Relaxed structures from a DFT study of these cases:
- Cu in place of one Rh atom in the top plane of the Rh(110) surface
- Cu in place of one Rh atom 1.2 Å below the Rh(110) surface
- Cu in place of one Rh atom 4.0 Å below the Rh(110) surface
- Cu in place of one Rh atom 5.2 Å below the Rh(110) surface

They can include metastable forms, forms that only their symmetry keeps from distorting, and reference structures, such as a clean host or a free molecule. Many lattices were held, and may come from another functional. Learned potentials proposed many of the starting structures, and made any amorphous part.

A slab (1 Cu and 47 Rh atoms), relaxed in rev-vdW-DF2 with the first 12 atoms held:
48
Lattice="8.0755 0 0 -2.6918 7.6136 0 0 0 22.9" pbc="T T F"
Rh 5.832 0.634 5.5
Rh 1.346 1.903 5.5
Rh 4.935 3.172 5.5
Rh 0.449 4.441 5.5
Rh 4.038 5.71 5.5
Rh -0.449 6.979 5.5
Rh 0 0 6.846
Rh 3.589 1.269 6.846
Rh -0.897 2.538 6.846
Rh 2.692 3.807 6.846
Rh -1.794 5.076 6.846
Rh 1.794 6.345 6.846
Rh 5.831 0.633 8.137
Rh 1.348 1.905 8.137
Rh 4.936 3.17 8.135
Rh 0.453 4.44 8.136
Rh 4.034 5.711 8.136
Rh -0.449 6.981 8.135
Rh 0.003 -0.001 9.536
Rh 3.589 1.269 9.532
Rh 7.176 2.538 9.536
Rh 2.695 3.808 9.536
Rh -1.794 5.075 9.528
Rh 1.792 6.343 9.536
Rh 5.832 0.634 10.812
Rh 1.347 1.904 10.812
Rh 4.928 3.17 10.821
Rh 0.446 4.441 10.813
Rh 4.041 5.711 10.813
Rh -0.441 6.981 10.82
Rh 3.589 1.269 12.175
Rh -0.898 2.542 12.18
Rh 2.687 3.807 12.177
Rh -1.794 5.075 12.159
Rh 1.799 6.344 12.177
Rh -2.691 7.609 12.18
Rh 0.436 4.45 13.55
Rh 5.827 0.634 13.568
Rh 1.351 1.903 13.568
Rh 4.935 3.183 13.558
Rh 4.05 5.701 13.55
Rh -0.449 6.968 13.558
Rh -0.005 0.016 14.758
Rh 3.589 1.268 14.775
Rh 7.183 2.521 14.758
Rh 2.694 3.806 14.763
Cu -1.795 5.075 14.766
Rh 1.793 6.345 14.763

A slab (1 Cu and 47 Rh atoms), relaxed in rev-vdW-DF2 with the first 12 atoms held:
48
Lattice="8.0755 0 0 -2.6918 7.6136 0 0 0 22.9" pbc="T T F"
Rh 5.832 0.634 5.5
Rh 1.346 1.903 5.5
Rh 4.935 3.172 5.5
Rh 0.449 4.441 5.5
Rh 4.038 5.71 5.5
Rh -0.449 6.979 5.5
Rh 0 0 6.846
Rh 3.589 1.269 6.846
Rh -0.897 2.538 6.846
Rh 2.692 3.807 6.846
Rh -1.794 5.076 6.846
Rh 1.794 6.345 6.846
Rh 5.831 0.635 8.14
Rh 1.347 1.904 8.138
Rh 4.935 3.172 8.127
Rh 0.448 4.441 8.138
Rh 4.039 5.71 8.14
Rh -0.449 6.979 8.138
Rh 3.582 1.269 9.541
Rh 7.174 2.539 9.533
Rh 2.696 3.806 9.533
Rh -1.787 5.076 9.542
Rh 1.797 6.346 9.536
Rh 5.381 7.612 9.536
Rh 5.83 0.637 10.819
Rh 1.341 1.904 10.81
Rh 4.935 3.172 10.82
Rh 0.454 4.441 10.81
Rh 4.04 5.708 10.819
Rh -0.449 6.979 10.821
Rh 0.006 0 12.181
Rh 3.586 1.268 12.179
Rh -0.896 2.538 12.174
Rh 2.691 3.807 12.174
Rh -1.791 5.076 12.179
Rh 1.789 6.344 12.181
Cu 4.935 3.172 13.526
Rh 5.836 0.632 13.564
Rh 1.347 1.908 13.557
Rh 0.448 4.437 13.557
Rh 4.034 5.712 13.564
Rh -0.449 6.979 13.59
Rh 3.597 1.295 14.752
Rh 7.157 2.554 14.75
Rh 2.713 3.791 14.75
Rh 6.273 5.05 14.752
Rh 1.804 6.351 14.766
Rh 5.374 7.607 14.766

A slab (1 Cu and 47 Rh atoms), relaxed in rev-vdW-DF2 with the first 12 atoms held:
48
Lattice="8.0755 0 0 -2.6918 7.6136 0 0 0 22.9" pbc="T T F"
Rh 5.832 0.634 5.5
Rh 1.346 1.903 5.5
Rh 4.935 3.172 5.5
Rh 0.449 4.441 5.5
Rh 4.038 5.71 5.5
Rh -0.449 6.979 5.5
Rh 0 0 6.846
Rh 3.589 1.269 6.846
Rh -0.897 2.538 6.846
Rh 2.692 3.807 6.846
Rh -1.794 5.076 6.846
Rh 1.794 6.345 6.846
Rh 5.833 0.636 8.143
Rh 1.35 1.907 8.137
Rh 4.935 3.172 8.119
Rh 0.446 4.437 8.137
Rh 4.037 5.708 8.143
Rh -0.448 6.979 8.14
Rh 0.002 0.001 9.535
Rh 3.599 1.279 9.532
Rh 7.167 2.541 9.535
Rh 2.703 3.803 9.535
Rh 6.271 5.066 9.532
Rh 1.793 6.344 9.534
Rh 5.834 0.633 10.811
Rh 1.352 1.903 10.806
Cu 4.935 3.172 10.831
Rh 0.442 4.441 10.805
Rh 4.036 5.712 10.811
Rh -0.449 6.979 10.81
Rh 0.004 0.003 12.168
Rh 3.59 1.271 12.17
Rh -0.896 2.54 12.169
Rh 2.69 3.805 12.169
Rh 6.28 5.074 12.17
Rh 1.79 6.342 12.168
Rh 5.829 0.636 13.55
Rh 4.935 3.172 13.539
Rh 4.04 5.708 13.55
Rh 1.347 1.906 13.56
Rh 0.447 4.439 13.56
Rh -0.449 6.979 13.552
Rh 3.576 1.265 14.757
Rh 7.175 2.536 14.757
Rh 2.695 3.809 14.758
Rh -1.782 5.079 14.757
Rh 1.802 6.347 14.758
Rh 5.376 7.611 14.758

A slab (1 Cu and 47 Rh atoms), relaxed in rev-vdW-DF2 with the first 12 atoms held:
48
Lattice="8.0755 0 0 -2.6918 7.6136 0 0 0 22.9" pbc="T T F"
Rh 5.832 0.634 5.5
Rh 1.346 1.903 5.5
Rh 4.935 3.172 5.5
Rh 0.449 4.441 5.5
Rh 4.038 5.71 5.5
Rh -0.449 6.979 5.5
Rh 0 0 6.846
Rh 3.589 1.269 6.846
Rh -0.897 2.538 6.846
Rh 2.692 3.807 6.846
Rh -1.794 5.076 6.846
Rh 1.794 6.345 6.846
Rh 5.835 0.636 8.137
Rh 1.349 1.905 8.134
Rh 4.936 3.173 8.136
Rh 0.448 4.44 8.136
Rh 4.035 5.708 8.134
Rh -0.45 6.977 8.137
Rh 0 0 9.53
Rh 3.59 1.269 9.529
Rh -0.893 2.537 9.536
Cu 2.692 3.807 9.505
Rh 6.277 5.076 9.536
Rh 1.794 6.344 9.529
Rh 5.832 0.635 10.805
Rh 1.355 1.915 10.801
Rh 4.922 3.176 10.805
Rh 0.462 4.437 10.805
Rh 4.029 5.699 10.801
Rh -0.448 6.978 10.805
Rh 0 0 12.166
Rh 3.589 1.272 12.164
Rh -0.895 2.543 12.169
Rh 2.692 3.807 12.179
Rh 6.278 5.071 12.169
Rh 1.794 6.341 12.164
Rh 1.334 1.9 13.532
Rh 4.05 5.713 13.532
Rh 5.834 0.635 13.558
Rh 4.936 3.174 13.561
Rh 0.447 4.44 13.561
Rh -0.451 6.979 13.558
Rh 0 0 14.761
Rh 3.586 1.267 14.753
Rh 7.176 2.538 14.76
Rh 2.692 3.807 14.751
Rh -1.793 5.075 14.76
Rh 1.798 6.346 14.753
